Relaxed structures from a DFT study of an O vacancy holding one H in amorphous In-Ga-Zn oxide (In:Ga:Zn = 3:1:2)

They can include metastable forms and reference structures, such as a clean host or a free molecule. Learned potentials proposed many of the starting structures, and made any amorphous part.

A periodic cell (Ga12HIn36O95Zn24, charge +1), relaxed in r2SCAN:
168
Lattice="12.8635 0 0 0 12.8635 0 0 0 12.8635" pbc="T T T"
In 9.814 7.753 0.003
O 9.882 9.848 0.233
Ga 11.915 9.986 0.197
O 6.363 1.288 0.288
O 6.285 8.781 0.287
In 12.847 4.559 0.436
O 11.849 8.069 0.362
O 10.972 3.304 0.473
O 1.141 6.466 0.625
Zn 4.321 8.998 0.635
O 1.486 3.187 0.673
O 2.977 10.577 0.668
In 7.72 10.231 0.947
O 4.655 3.503 0.998
Zn 8.239 1.221 1.16
O 8.026 3.321 1.239
In 6.415 6.784 1.238
O 4.329 6.899 1.17
In 9.668 4.738 1.36
O 8.606 6.767 1.504
O 8.316 12.104 1.456
O 0.082 0.642 1.578
O 3.467 0.709 1.631
O 0.038 10.537 1.668
Zn 11.538 2.016 1.779
Zn 1.822 1.766 1.938
O 11.628 5.467 1.982
In 5.294 1.5 2.094
Ga 1.839 10.223 2.11
In 12.68 7.343 2.218
H 4.096 9.236 2.371
O 9.919 1.104 2.58
Ga 4.461 4.414 2.61
O 7.885 9.299 2.733
O 6.169 5.278 2.809
O 10.76 8.148 2.921
O 1.627 8.517 2.876
Ga 8.972 7.833 3.026
Ga 9.207 12.254 3.009
O 3.002 5.352 3.095
In 3.499 7.421 3.052
In 12.622 12.158 3.249
O 7.099 1.427 3.284
In 7.443 3.528 3.327
O 12.097 2.951 3.441
O 9.519 4.069 3.437
O 1.755 11.518 3.465
O 4.87 2.91 3.597
O 10.734 11.445 3.624
O 2.071 2.168 3.764
O 0.162 6.581 4.148
O 5.248 7.659 4.104
In 11.462 4.978 4.194
Zn 10.966 9.569 4.17
O 7.993 11.814 4.348
In 10.372 2.08 4.423
Zn 1.748 5.363 4.534
O 8.102 7.223 4.457
Zn 7.455 9.91 4.524
Zn 3.67 1.913 4.74
Ga 0.582 2.368 4.731
O 12.43 0.703 4.879
In 6.425 6.116 4.96
Zn 7.366 0.622 5.087
Ga 2.624 11.555 5.077
O 3.976 12.808 5.106
O 6.934 4.085 5.249
In 1.148 8.287 5.18
O 12.574 9.734 5.228
O 9.363 9.64 5.324
O 0.493 4.223 5.396
O 2.752 6.938 5.354
O 10.45 6.212 5.634
O 2.84 9.759 5.593
O 9.286 0.883 5.721
Zn 9.501 11.628 5.752
O 10.755 3.485 5.933
In 4.516 8.496 5.906
O 6.253 9.622 5.987
In 9.026 7.834 6.273
O 1.208 2.018 6.598
O 4.282 2.459 6.563
O 5.201 6.603 6.717
O 1.746 11.908 6.698
O 7.928 6.077 6.782
Zn 11.8 6.713 6.827
O 6.552 0.869 6.926
In 6.307 3.105 6.913
In 0.013 0.155 6.998
Zn 11.87 9.839 7.012
In 4.462 0.253 7.105
In 9.493 4.766 7.09
O 11.157 11.66 7.124
In 12.518 3.547 7.243
Zn 3.179 6.376 7.232
O 0.657 7.359 7.154
O 8.373 11.444 7.44
Zn 9.748 1.69 7.485
O 10.704 8.343 7.565
O 11.649 1.676 7.829
O 8.401 3.071 7.762
In 2.68 2.847 7.906
In 6.735 10.122 7.907
In 2.456 10.292 7.891
O 4.476 11.173 7.881
O 11.47 5.166 8.049
O 3.39 8.345 7.952
O 7.863 8.386 8.247
In 6.612 6.48 8.289
O 3.064 4.878 8.447
Ga 7.444 0.195 8.53
O 0.39 9.808 8.544
Ga 9.895 11.678 8.485
O 6.148 4.309 8.617
O 3.428 1.035 8.798
Ga 0.326 7.973 8.858
O 9.26 0.463 9.038
O 0.92 3.334 9.088
O 9.144 6.01 9.345
O 6.596 11.632 9.32
O 0.296 12.701 9.295
In 9.699 8.264 9.42
Zn 7.48 3.094 9.53
O 6.649 1.333 9.827
In 12.424 1.842 9.793
Ga 4.785 11.17 9.834
Zn 4.615 4.791 9.918
O 1.614 7.193 9.942
O 10.326 10.554 9.888
O 10.814 3.239 10.011
Zn 1.59 5.077 9.959
O 5.41 6.589 9.962
O 11.702 7.503 10.009
In 3.839 7.963 9.986
O 5.43 9.409 9.953
O 2.858 10.887 9.976
Zn 2.112 0.031 10.062
Zn 12.523 10.929 10.121
In 11.063 5.306 10.152
Zn 4.707 1.446 10.329
O 4.998 3.252 11.071
In 8.093 5.793 11.129
O 8.177 3.596 11.232
O 8.478 8.035 11.191
Zn 6.846 9.19 11.22
O 12.842 5.245 11.285
O 4.901 12.316 11.319
O 2.957 1.412 11.417
O 2.997 5.121 11.355
O 0.252 9.571 11.532
Zn 6.846 0.074 11.585
O 12.025 1.447 11.744
In 9.975 2.404 11.666
In 0.342 7.391 11.698
Zn 2.11 10.127 11.708
In 9.572 11.583 11.734
O 7.556 11.003 11.823
O 3.186 8.375 11.923
O 1.446 12.174 11.938
O 8.909 0.698 12.082
O 9.982 5.752 12.181
O 11.598 11.64 12.193
In 3.189 3.272 12.319
O 6.613 5.548 12.478
Ga 12.825 0.093 12.64
In 6.475 3.424 12.592
Zn 2.991 6.467 12.739
In 3.372 12.594 12.725

A periodic cell (Ga12HIn36O95Zn24, charge +1), relaxed in HSE06:
168
Lattice="12.8635 0 0 0 12.8635 0 0 0 12.8635" pbc="T T T"
In 9.81 7.759 0.021
O 9.872 9.843 0.248
Ga 11.925 9.986 0.214
O 6.381 1.309 0.291
O 6.3 8.789 0.297
In 12.855 4.562 0.425
O 11.84 8.073 0.366
O 10.979 3.3 0.472
O 1.122 6.476 0.602
Zn 4.329 9.006 0.624
O 1.494 3.203 0.669
O 2.981 10.579 0.668
O 4.666 3.517 0.991
In 7.731 10.233 0.955
Zn 8.241 1.222 1.175
O 8.026 3.354 1.242
In 6.409 6.778 1.212
O 4.33 6.924 1.163
In 9.684 4.735 1.363
O 8.592 6.773 1.504
O 8.308 12.099 1.475
O 0.09 0.642 1.574
O 3.491 0.722 1.605
O 0.062 10.522 1.677
Zn 11.543 2.011 1.781
Zn 1.836 1.773 1.933
O 11.641 5.451 1.976
In 5.301 1.524 2.076
Ga 1.861 10.203 2.123
In 12.673 7.333 2.214
H 4.048 9.251 2.392
O 9.92 1.101 2.582
Ga 4.464 4.417 2.608
O 7.874 9.301 2.737
O 6.161 5.291 2.801
O 10.744 8.131 2.914
O 1.623 8.493 2.879
In 3.501 7.425 3.045
Ga 8.954 7.835 3.028
Ga 9.23 12.245 3.008
O 3.017 5.365 3.095
In 12.642 12.156 3.234
O 7.092 1.467 3.283
In 7.446 3.558 3.323
O 12.086 2.943 3.449
O 9.519 4.07 3.435
O 1.757 11.495 3.477
O 4.847 2.904 3.578
O 10.76 11.437 3.599
O 2.063 2.17 3.762
O 0.157 6.566 4.133
O 5.218 7.664 4.127
In 11.474 4.972 4.19
Zn 10.968 9.561 4.158
O 8.015 11.819 4.348
In 10.366 2.086 4.409
Zn 1.745 5.362 4.526
O 8.091 7.22 4.464
Zn 7.45 9.922 4.532
Zn 3.663 1.907 4.74
Ga 0.577 2.357 4.729
O 12.45 0.688 4.87
In 6.41 6.136 4.956
Zn 7.382 0.63 5.072
Ga 2.61 11.542 5.094
O 3.947 12.805 5.138
O 6.893 4.107 5.236
In 1.146 8.258 5.189
O 12.562 9.673 5.238
O 9.358 9.624 5.314
O 0.487 4.21 5.393
O 2.738 6.919 5.376
O 10.45 6.196 5.622
O 2.835 9.748 5.604
O 9.298 0.888 5.701
Zn 9.503 11.616 5.76
O 10.755 3.471 5.923
In 4.509 8.509 5.917
O 6.239 9.634 6.004
In 9.03 7.825 6.265
O 1.203 2.016 6.599
O 4.282 2.464 6.566
O 5.214 6.627 6.717
O 1.701 11.874 6.696
O 7.946 6.079 6.798
O 6.55 0.883 6.92
In 6.3 3.12 6.905
Zn 11.772 6.706 6.852
In 0.006 0.158 6.993
In 9.491 4.751 7.048
Zn 11.874 9.829 7.02
In 4.47 0.265 7.113
O 11.161 11.654 7.131
In 12.513 3.539 7.233
Zn 3.204 6.37 7.242
O 0.629 7.356 7.16
O 8.386 11.428 7.445
Zn 9.748 1.696 7.464
O 10.677 8.338 7.57
O 8.396 3.081 7.738
O 11.654 1.677 7.826
In 2.671 2.842 7.898
In 6.761 10.115 7.909
In 2.453 10.3 7.9
O 4.447 11.199 7.888
O 11.44 5.136 8.038
O 3.38 8.356 7.965
In 6.612 6.473 8.285
O 7.858 8.374 8.255
O 3.066 4.857 8.442
Ga 7.435 0.203 8.522
O 0.397 9.798 8.549
Ga 9.898 11.692 8.489
O 6.158 4.309 8.608
O 3.431 1.053 8.794
Ga 0.34 7.969 8.863
O 9.244 0.476 9.003
O 0.909 3.335 9.072
O 6.588 11.633 9.289
O 0.299 12.716 9.299
O 9.155 6.01 9.383
In 9.689 8.217 9.418
Zn 7.487 3.092 9.522
O 6.653 1.33 9.828
In 12.424 1.846 9.785
Ga 4.786 11.173 9.826
Zn 4.616 4.79 9.919
O 5.384 6.594 9.924
O 10.347 10.606 9.906
O 10.819 3.232 10.029
Zn 1.596 5.075 9.966
O 1.606 7.19 9.96
O 11.701 7.492 9.993
In 3.853 7.987 9.982
O 5.442 9.42 9.958
O 2.859 10.885 9.978
Zn 2.116 0.029 10.064
In 11.069 5.289 10.138
Zn 12.51 10.922 10.105
Zn 4.708 1.452 10.334
O 5.008 3.257 11.078
O 8.187 3.593 11.231
In 8.132 5.78 11.159
O 8.499 8.035 11.196
Zn 6.862 9.203 11.229
O 12.824 5.247 11.284
O 4.9 12.318 11.313
O 2.966 1.415 11.429
O 2.99 5.105 11.369
O 0.241 9.571 11.538
Zn 6.853 0.079 11.591
O 12.029 1.435 11.726
In 9.987 2.399 11.675
In 0.309 7.391 11.691
Zn 2.102 10.124 11.711
O 7.574 11.014 11.833
In 9.585 11.582 11.755
O 3.198 8.381 11.904
O 1.452 12.181 11.944
O 8.935 0.696 12.093
O 9.991 5.761 12.211
In 3.2 3.268 12.323
O 11.588 11.644 12.255
O 6.618 5.553 12.456
Ga 12.828 0.094 12.637
In 6.487 3.432 12.586
Zn 2.981 6.486 12.726
In 3.373 12.589 12.719
